Relaxed structures from a DFT study of self-trapped holes (a peroxide at charge +2) in amorphous Ga-Zn oxide (Ga:Zn = 1:1)

They can include metastable forms and reference structures, such as a clean host or a free molecule. Learned potentials proposed many of the starting structures, and made any amorphous part.

A periodic cell (Ga36O90Zn36, charge +2), relaxed in r2SCAN:
162
Lattice="12.6973 0 0 0 12.6973 0 0 0 12.6973" pbc="T T T"
O 8.028 0.956 0.038
O 5.441 0.999 0.227
O 0.448 7.249 0.24
Zn 6.997 7.332 0.167
Zn 6.724 2.474 0.409
Zn 3.631 1.025 0.718
O 2.855 11.961 0.888
Ga 0.521 5.524 0.951
O 7.196 11.276 0.988
Zn 11.989 8.79 1.242
O 10.286 12.287 1.352
O 5.81 6.242 1.549
O 7.825 8.511 1.468
Zn 1.069 11.799 1.519
Ga 8.44 12.588 1.494
Zn 10.019 4.664 1.581
Ga 11.204 1.317 1.736
O 3.109 8.191 1.756
O 0.401 1.194 2
Zn 1.428 2.847 2.013
O 7.144 3.427 2.046
O 1.765 4.738 2.117
O 11.769 5.453 2.101
O 0.558 9.998 2.063
Ga 6.86 9.88 2.21
O 3.163 2.03 2.343
O 10.336 2.906 2.344
O 8.686 5.834 2.421
Ga 6.936 5.183 2.561
Ga 8.947 7.658 2.631
O 10.735 8.075 2.587
Zn 4.665 7.441 2.666
Ga 1.829 8.912 2.802
O 7.986 0.742 3.046
O 5.498 9.132 3.173
O 2.874 0.941 3.32
Ga 11.782 6.773 3.361
O 0.891 7.335 3.372
Ga 7.336 2.395 3.528
O 8.013 10.58 3.469
Ga 1.989 5.794 3.593
O 11.113 0.929 3.723
O 5.203 11.99 3.731
Zn 0.533 0.788 3.994
Ga 10.279 2.537 4.147
O 3.64 6.38 4.087
Zn 7.051 12.163 4.112
Ga 4.455 0.859 4.28
O 6.423 5.168 4.319
O 2.495 9.865 4.266
Zn 4.415 10.31 4.273
O 5.721 2.234 4.445
O 8.4 7.957 4.452
O 8.585 2.866 4.816
O 0.025 11.766 4.789
Zn 10.748 12.032 4.762
O 1.124 5.171 5.08
O 11.32 6.513 5.109
Ga 8.211 9.798 5.113
O 1.343 2.002 5.264
Ga 1.135 10.449 5.321
Zn 7.185 6.534 5.396
O 9.997 10.298 5.37
O 11.423 3.355 5.454
Zn 5.577 3.885 5.507
Ga 0.603 3.574 5.765
Zn 9.782 7.438 5.77
Ga 3.812 6.405 5.918
O 7.272 11.483 5.936
O 0.143 9.017 6.01
O 4.139 0.542 6.067
O 9.828 0.473 6.117
Zn 0.414 6.883 6.056
O 5.46 7.226 6.237
Zn 10.526 4.901 6.415
O 4.606 10.072 6.355
O 8.812 5.923 6.473
Zn 2.396 1.109 6.575
Ga 11.267 9.748 6.551
Zn 8.002 2.626 6.705
O 4.128 4.71 6.731
O 2.306 7.155 6.705
O 7.604 8.938 6.774
O 1.842 11.562 6.836
Zn 10.965 1.807 6.85
Zn 5.7 12.517 6.874
Ga 8.529 12.34 7.034
Ga 5.755 8.816 7.081
O 6.688 3.971 7.25
O 9.759 3.236 7.503
O 7.248 0.937 7.554
O 0.945 3.765 7.58
O 10.226 8.467 7.551
Ga 3.371 10.72 7.552
O 12.514 1.125 7.687
O 11.86 6.174 7.695
O 11.534 11.092 7.71
Ga 0.328 12.108 7.845
Zn 8.044 5.407 8.113
Ga 5.342 4.886 8.2
Zn 2.799 3.559 8.306
Ga 8.627 9.316 8.264
Ga 2.43 7.684 8.445
O 8.842 11.145 8.363
O 2.602 1.561 8.477
O 4.528 11.819 8.549
O 2.548 9.497 8.628
O 6.453 6.21 8.826
Ga 11.36 7.569 8.805
Zn 0.293 5.15 8.898
O 5.812 9.054 8.941
Zn 0.377 2.37 9.011
O 3.903 6.839 9.151
Ga 9.749 3.242 9.337
Ga 3.746 0.555 9.517
Zn 7.093 1.099 9.536
O 4.298 4.098 9.503
O 1.178 6.915 9.61
Zn 11.257 10.814 9.638
O 8.902 4.82 9.715
O 12.168 9.033 9.712
O 0.466 11.673 9.669
O 8.858 1.782 9.938
O 11.509 3.456 9.927
Ga 5.542 7.43 9.857
Zn 5.559 10.693 9.935
O 5.242 1.514 9.994
O 1.669 4.245 10.001
O 8.729 9.162 10.071
Zn 1.287 9.873 10.07
Zn 2.879 5.757 10.419
Zn 8.566 11.109 10.357
O 10.912 6.859 10.467
O 6.949 12.041 10.545
O 0.68 1.798 10.877
O 2.792 12.362 10.857
Ga 4.794 3.006 10.978
O 10.25 11.838 10.983
Ga 0.969 0.033 11.121
Zn 12.694 7.559 11.118
Ga 9.585 5.681 11.162
Ga 1.732 3.215 11.498
Zn 9.544 1.053 11.554
O 5.551 7.269 11.635
Zn 9.672 8.457 11.611
O 2.283 9.464 11.666
Ga 11.565 3.251 11.805
O 5.046 10.815 11.8
O 3.298 2.553 12.018
O 5.893 3.932 12.062
O 8.709 6.908 12.127
Ga 3.268 10.948 12.139
O 10.29 4.477 12.339
O 3.006 5.924 12.289
Ga 6.262 12.201 12.325
O 10.909 9.542 12.546
O 0.111 11.875 12.484
O 11.063 1.685 12.562
O 0.436 3.913 12.646
Zn 4.89 5.552 12.598
Ga 11.048 11.364 12.604
Zn 2.581 7.785 12.662

A periodic cell (Ga36O90Zn36, charge +2), relaxed in HSE06:
162
Lattice="12.6973 0 0 0 12.6973 0 0 0 12.6973" pbc="T T T"
O 8.028 0.952 0.04
O 5.448 0.989 0.216
O 0.445 7.238 0.239
Zn 7.011 7.325 0.167
Zn 6.719 2.473 0.409
Zn 3.64 1.025 0.705
O 2.854 11.964 0.879
Ga 0.514 5.521 0.956
O 7.196 11.277 0.994
Zn 11.973 8.793 1.249
O 10.282 12.3 1.345
O 5.815 6.24 1.549
O 7.826 8.507 1.476
Zn 1.073 11.779 1.503
Ga 8.438 12.592 1.491
Zn 10.019 4.668 1.587
Ga 11.207 1.326 1.737
O 3.092 8.187 1.772
O 0.396 1.209 2.021
Zn 1.446 2.849 2.026
O 7.142 3.426 2.051
O 1.75 4.746 2.125
O 11.767 5.459 2.104
O 0.556 9.989 2.068
Ga 6.863 9.875 2.208
O 3.182 2.044 2.322
O 10.343 2.91 2.352
O 8.679 5.84 2.416
Ga 6.937 5.181 2.559
Ga 8.944 7.658 2.64
O 10.731 8.064 2.594
Zn 4.659 7.44 2.659
Ga 1.817 8.905 2.817
O 7.977 0.737 3.04
O 5.486 9.142 3.15
O 2.91 1.016 3.316
Ga 11.778 6.769 3.367
O 0.884 7.331 3.392
Ga 7.343 2.391 3.525
O 8.006 10.567 3.474
Ga 1.984 5.792 3.602
O 11.1 0.929 3.721
O 5.194 11.998 3.738
Zn 0.495 0.795 4.008
Ga 10.281 2.537 4.148
O 3.632 6.376 4.089
Zn 7.044 12.149 4.097
Ga 4.47 0.873 4.282
O 6.431 5.178 4.312
O 2.482 9.871 4.268
Zn 4.408 10.311 4.263
O 5.737 2.238 4.446
O 8.405 7.96 4.458
O 8.59 2.856 4.812
O 0.018 11.763 4.797
Zn 10.742 12.029 4.764
O 1.119 5.158 5.081
O 11.313 6.505 5.107
Ga 8.216 9.799 5.116
O 1.328 1.993 5.275
Ga 1.131 10.454 5.327
Zn 7.189 6.539 5.398
O 9.998 10.29 5.377
O 11.422 3.347 5.459
Zn 5.582 3.897 5.494
Ga 0.601 3.568 5.774
Zn 9.783 7.434 5.778
Ga 3.821 6.411 5.914
O 7.274 11.484 5.929
O 0.139 9.027 6.01
O 9.825 0.468 6.119
O 4.147 0.552 6.061
Zn 0.414 6.887 6.051
O 5.461 7.243 6.229
Zn 10.515 4.893 6.406
O 4.605 10.071 6.359
O 8.813 5.925 6.484
Zn 2.403 1.101 6.57
Ga 11.271 9.757 6.556
Zn 8.004 2.621 6.706
O 4.144 4.722 6.711
O 2.314 7.149 6.706
O 7.606 8.95 6.778
O 1.839 11.557 6.843
Zn 10.958 1.799 6.854
Zn 5.699 12.517 6.874
Ga 8.522 12.339 7.024
Ga 5.759 8.822 7.083
O 6.689 3.961 7.248
O 9.758 3.229 7.515
O 7.248 0.929 7.556
O 0.94 3.755 7.586
O 10.235 8.475 7.552
Ga 3.372 10.716 7.55
O 12.502 1.119 7.702
O 11.875 6.198 7.692
O 11.546 11.089 7.718
Ga 0.332 12.112 7.854
Zn 8.031 5.392 8.119
Ga 5.335 4.871 8.187
Zn 2.784 3.522 8.345
Ga 8.642 9.327 8.253
O 8.844 11.151 8.349
Ga 2.442 7.68 8.439
O 2.608 1.538 8.473
O 2.55 9.49 8.616
O 4.523 11.81 8.551
O 6.436 6.197 8.809
Ga 11.365 7.578 8.804
Zn 0.33 5.175 8.867
O 5.807 9.043 8.94
Zn 0.329 2.377 9.024
O 3.902 6.839 9.155
Ga 9.736 3.241 9.346
Ga 3.747 0.544 9.518
Zn 7.087 1.093 9.538
O 4.301 4.085 9.491
O 1.191 6.918 9.607
Zn 11.278 10.812 9.647
O 8.91 4.825 9.718
O 12.178 9.027 9.72
O 0.479 11.67 9.67
Ga 5.544 7.416 9.848
O 11.488 3.434 9.945
Zn 5.56 10.683 9.938
O 5.233 1.51 9.992
O 8.842 1.794 9.955
O 1.669 4.244 10.001
O 8.745 9.178 10.055
Zn 1.302 9.867 10.065
Zn 8.577 11.124 10.338
Zn 2.872 5.763 10.422
O 10.916 6.858 10.456
O 6.95 12.031 10.549
O 0.688 1.79 10.874
O 2.793 12.356 10.857
Ga 4.786 3.001 10.97
O 10.257 11.84 10.983
Ga 0.974 0.03 11.119
Zn 12.693 7.538 11.115
Ga 9.589 5.689 11.159
Ga 1.721 3.211 11.492
Zn 9.545 1.057 11.56
O 5.577 7.257 11.62
Zn 9.676 8.469 11.598
O 2.289 9.469 11.669
Ga 11.556 3.266 11.817
O 5.046 10.814 11.803
O 3.289 2.553 12.002
O 5.884 3.92 12.053
O 8.719 6.92 12.114
Ga 3.273 10.948 12.138
O 10.288 4.492 12.341
O 3.02 5.935 12.284
Ga 6.267 12.192 12.326
O 0.105 11.89 12.482
O 11.059 1.701 12.57
O 0.434 3.925 12.633
Zn 4.901 5.555 12.592
O 10.902 9.556 12.556
Ga 11.046 11.373 12.606
Zn 2.574 7.787 12.677

A periodic cell (Ga36O90Zn36), relaxed in r2SCAN:
162
Lattice="12.6973 0 0 0 12.6973 0 0 0 12.6973" pbc="T T T"
O 8.074 1.02 0.104
O 5.45 1.056 0.151
O 0.496 7.196 0.226
Zn 7.026 7.315 0.165
Zn 6.757 2.489 0.481
Zn 3.696 1.081 0.853
O 7.201 11.304 0.939
O 2.928 11.982 0.939
Ga 0.626 5.454 0.971
Zn 12.086 8.765 1.185
O 7.9 8.521 1.406
O 10.306 12.352 1.385
Zn 10.076 4.68 1.541
O 5.869 6.219 1.541
Ga 8.445 12.603 1.541
Ga 11.286 1.374 1.665
O 3.17 8.136 1.747
Zn 1.198 11.807 1.756
O 0.417 1.272 2.062
O 11.832 5.394 2.082
O 0.612 9.931 2.11
Ga 6.88 9.862 2.131
O 7.064 3.403 2.167
O 1.834 4.604 2.172
O 10.379 2.913 2.296
O 8.717 5.85 2.347
Zn 1.729 2.671 2.444
O 10.788 8.033 2.513
Ga 6.984 5.185 2.594
Ga 8.991 7.677 2.613
O 3.35 1.7 2.665
Zn 4.71 7.387 2.67
Ga 1.879 8.822 2.82
O 7.864 0.721 3.08
O 5.609 9.04 3.177
Ga 11.82 6.734 3.319
O 0.936 7.228 3.269
O 7.956 10.676 3.363
O 4.862 11.823 3.523
Ga 2.053 5.74 3.603
Ga 7.404 2.401 3.653
O 11.083 0.934 3.768
O 1.802 12.106 3.834
Ga 3.491 0.301 3.853
Zn 6.671 12.154 3.931
Zn 0.315 0.673 4.113
Ga 10.396 2.642 4.107
O 3.698 6.344 4.113
O 6.468 5.295 4.34
Zn 4.424 10.095 4.32
O 8.438 8.035 4.401
O 2.546 9.551 4.374
O 8.744 3.06 4.749
Zn 10.431 12.143 4.783
O 6.118 2.269 4.96
Ga 8.124 9.908 5.035
O 1.357 2.053 5.069
O 1.16 5.215 5.1
O 11.331 6.518 5.057
Ga 1.237 10.662 5.1
Zn 7.253 6.661 5.413
O 9.886 10.364 5.369
O 12.318 11.599 5.37
O 11.484 3.394 5.456
Zn 5.678 4.043 5.586
O 3.842 0.551 5.685
Ga 0.649 3.598 5.726
Zn 9.86 7.57 5.729
O 7.17 11.525 5.715
O 0.214 9.048 5.846
Ga 3.868 6.448 5.951
Zn 0.454 7.035 5.998
O 9.627 0.61 6.158
Zn 5.565 0.879 6.259
O 5.522 7.252 6.301
Ga 11.44 10.017 6.302
Zn 10.582 4.981 6.388
O 4.571 9.969 6.36
O 8.881 6.035 6.465
Zn 2.222 1.078 6.552
Zn 8.038 2.762 6.603
O 2.349 7.132 6.736
O 7.644 9.005 6.743
O 4.188 4.759 6.807
O 1.818 11.584 6.847
Zn 10.942 1.8 6.856
Ga 8.222 12.439 6.905
Ga 5.819 8.87 7.14
O 6.771 4.105 7.34
O 10.339 8.542 7.423
O 7.066 1.125 7.454
O 9.79 3.285 7.467
O 0.998 3.726 7.538
Ga 3.375 10.746 7.511
O 12.553 1.102 7.595
O 11.937 6.22 7.657
Ga 0.206 12.023 7.814
O 11.41 10.993 7.855
Zn 8.093 5.514 8.096
Ga 8.844 9.51 8.087
Zn 2.881 3.556 8.302
Ga 5.392 4.982 8.3
O 8.542 11.305 8.268
O 2.637 1.584 8.405
Ga 2.499 7.686 8.461
O 2.595 9.491 8.622
O 4.42 11.808 8.597
Ga 11.387 7.638 8.724
Zn 0.414 5.175 8.796
O 6.535 6.277 8.935
Zn 0.398 2.348 8.973
O 5.89 9.098 8.998
O 3.984 6.837 9.16
Ga 9.717 3.234 9.296
Ga 3.683 0.534 9.509
Zn 7.009 1.134 9.457
O 4.354 4.122 9.575
O 1.308 6.827 9.623
O 8.904 4.821 9.685
O 12.332 8.942 9.731
O 0.44 11.66 9.69
Zn 11.25 10.617 9.766
O 8.798 1.781 9.902
O 11.482 3.402 9.877
Ga 5.575 7.496 9.911
O 9.3 9.454 9.892
Zn 5.548 10.794 9.875
O 5.175 1.517 9.988
O 1.719 4.172 9.952
Zn 1.37 9.915 10.063
Zn 8.649 11.325 10.239
Zn 2.938 5.693 10.415
O 10.951 6.863 10.389
O 6.97 12.105 10.536
O 0.701 1.774 10.835
O 2.756 12.394 10.904
O 10.315 11.923 11.029
Ga 4.794 2.964 11.056
Ga 9.596 5.74 11.08
Zn 0.073 7.448 11.075
Ga 0.925 0.01 11.165
Zn 9.529 1.1 11.545
Ga 1.724 3.183 11.496
Zn 9.751 8.528 11.551
Ga 11.544 3.328 11.748
O 5.525 7.312 11.69
O 2.328 9.488 11.687
O 5.056 10.857 11.771
O 8.646 7.041 11.879
O 3.286 2.585 12.113
O 5.911 3.924 12.106
Ga 3.284 10.997 12.164
O 10.246 4.538 12.292
O 3.025 5.91 12.296
Ga 6.261 12.233 12.296
O 11.074 1.754 12.514
O 0.413 4.026 12.492
Zn 4.904 5.545 12.608
Zn 2.624 7.791 12.641
O 10.965 9.589 12.55
O 0.162 11.925 12.629
Ga 11.094 11.418 12.651

A periodic cell (Ga36O90Zn36, charge +1, net moment 1 μB), relaxed in HSE06:
162
Lattice="12.6973 0 0 0 12.6973 0 0 0 12.6973" pbc="T T T"
Zn 2.56 7.831 0.007
Zn 7.126 7.247 0.078
O 5.637 0.974 0.223
O 0.467 7.209 0.241
O 8.183 1.139 0.321
Zn 6.679 2.596 0.508
Zn 3.775 1.09 0.778
O 7.255 11.254 0.869
O 3.007 11.996 0.894
Ga 0.575 5.479 0.97
Zn 12.071 8.783 1.217
O 7.946 8.494 1.353
O 10.296 12.404 1.397
O 5.887 6.255 1.499
Ga 11.273 1.423 1.647
Zn 10.081 4.641 1.564
Zn 1.285 11.728 1.679
O 3.147 8.197 1.795
Ga 8.468 12.384 1.763
O 0.408 1.52 1.978
O 1.874 4.739 2.116
O 11.829 5.375 2.119
Ga 6.942 9.815 2.105
O 0.636 9.945 2.108
Zn 1.829 2.829 2.237
O 7.056 3.428 2.183
O 8.71 5.838 2.32
O 10.323 2.856 2.369
O 10.795 8.01 2.504
O 3.396 1.789 2.563
Ga 6.969 5.216 2.577
Zn 4.716 7.414 2.635
Ga 9.011 7.648 2.599
Ga 1.852 8.834 2.885
O 7.79 0.71 3.095
O 5.628 9.097 3.142
O 8.077 10.734 3.24
O 0.904 7.271 3.345
Ga 11.798 6.722 3.352
O 4.84 11.888 3.539
Ga 7.379 2.399 3.65
Ga 2.033 5.784 3.618
O 1.828 12.313 3.746
Ga 3.571 0.48 3.836
O 11.2 0.835 3.83
Zn 0.438 1.013 3.9
Zn 6.65 12.128 3.968
O 3.693 6.364 4.067
Ga 10.383 2.5 4.169
O 6.455 5.312 4.312
Zn 4.442 10.133 4.31
O 8.416 8.047 4.355
O 2.512 9.658 4.409
O 8.727 2.922 4.789
O 6.034 2.275 4.888
Zn 10.712 11.965 4.901
Ga 8.244 9.889 4.984
Ga 1.457 11.009 5.015
O 1.414 2.104 5.129
O 1.111 5.149 5.054
O 11.262 6.528 5.054
O 12.402 10.986 5.347
Zn 7.231 6.681 5.394
O 10.002 10.176 5.416
O 11.453 3.31 5.489
Zn 5.661 4.053 5.534
O 7.276 11.427 5.643
O 3.835 0.634 5.678
Ga 0.601 3.582 5.792
Zn 9.796 7.526 5.822
Ga 3.898 6.471 5.899
Zn 0.39 6.708 6.142
O 9.743 0.442 6.155
O 5.512 7.316 6.22
Zn 5.551 0.973 6.276
Zn 10.525 4.916 6.426
O 8.799 5.953 6.432
O 4.571 10.036 6.351
Ga 11.489 9.753 6.504
Zn 2.232 1.136 6.61
Zn 8.025 2.752 6.633
O 2.371 7.13 6.624
O 4.197 4.786 6.732
O 7.643 8.987 6.722
O 1.842 11.665 6.844
Zn 10.928 1.739 6.896
Ga 8.272 12.364 6.864
O 12.673 8.448 7.03
Ga 5.829 8.906 7.08
O 6.735 4.036 7.336
O 7.101 1.053 7.409
O 9.755 3.182 7.514
Ga 3.376 10.761 7.533
O 12.565 1.021 7.58
O 0.94 3.69 7.594
O 11.819 5.918 7.603
O 10.174 8.412 7.585
O 11.395 10.983 7.881
Ga 0.218 11.962 7.891
Zn 8.059 5.515 8.114
Ga 5.361 4.946 8.225
Ga 8.751 9.432 8.167
Zn 2.763 3.647 8.342
Ga 2.392 7.734 8.322
O 8.481 11.255 8.268
O 2.615 1.625 8.464
Ga 11.697 7.623 8.52
O 2.537 9.535 8.601
O 4.408 11.845 8.605
O 6.444 6.279 8.836
O 5.89 9.103 8.945
Zn 0.428 2.263 8.953
Zn 0.026 5.037 9.066
O 3.869 6.939 9.148
Ga 9.666 3.244 9.331
Zn 6.978 1.132 9.422
Ga 3.68 0.568 9.525
O 4.297 4.152 9.505
O 1.162 6.912 9.461
O 8.876 4.836 9.71
O 0.438 11.645 9.734
Ga 5.504 7.496 9.835
Zn 11.162 10.574 9.776
Zn 5.561 10.79 9.813
O 11.454 3.373 9.891
O 12.204 8.941 9.909
O 5.17 1.549 10.002
O 8.728 1.811 9.966
O 1.647 4.257 10.014
O 9.188 9.498 9.995
Zn 1.281 9.824 10.065
O 11.252 6.486 10.173
Zn 8.622 11.362 10.219
Zn 2.765 5.861 10.364
O 6.948 12.13 10.569
O 0.693 1.785 10.845
O 2.764 12.424 10.916
Ga 4.762 3.058 10.963
Ga 9.758 5.771 11.01
Zn 0.002 7.414 11.092
O 10.288 11.951 11.061
Ga 0.934 0.021 11.167
Zn 9.524 1.077 11.52
Ga 1.725 3.196 11.493
O 5.63 7.295 11.608
Zn 9.624 8.703 11.699
O 2.265 9.506 11.706
O 5.02 10.774 11.717
Ga 11.55 3.339 11.762
O 8.813 7.044 11.858
O 3.307 2.574 12.07
O 5.858 3.949 12.08
Ga 3.256 10.98 12.11
O 3.021 5.999 12.235
O 10.274 4.553 12.3
Ga 6.193 12.076 12.286
O 11.006 1.778 12.513
O 0.421 3.999 12.535
Zn 4.89 5.636 12.551
O 10.909 9.67 12.666
Ga 11.104 11.473 12.672
O 0.163 12.005 12.667
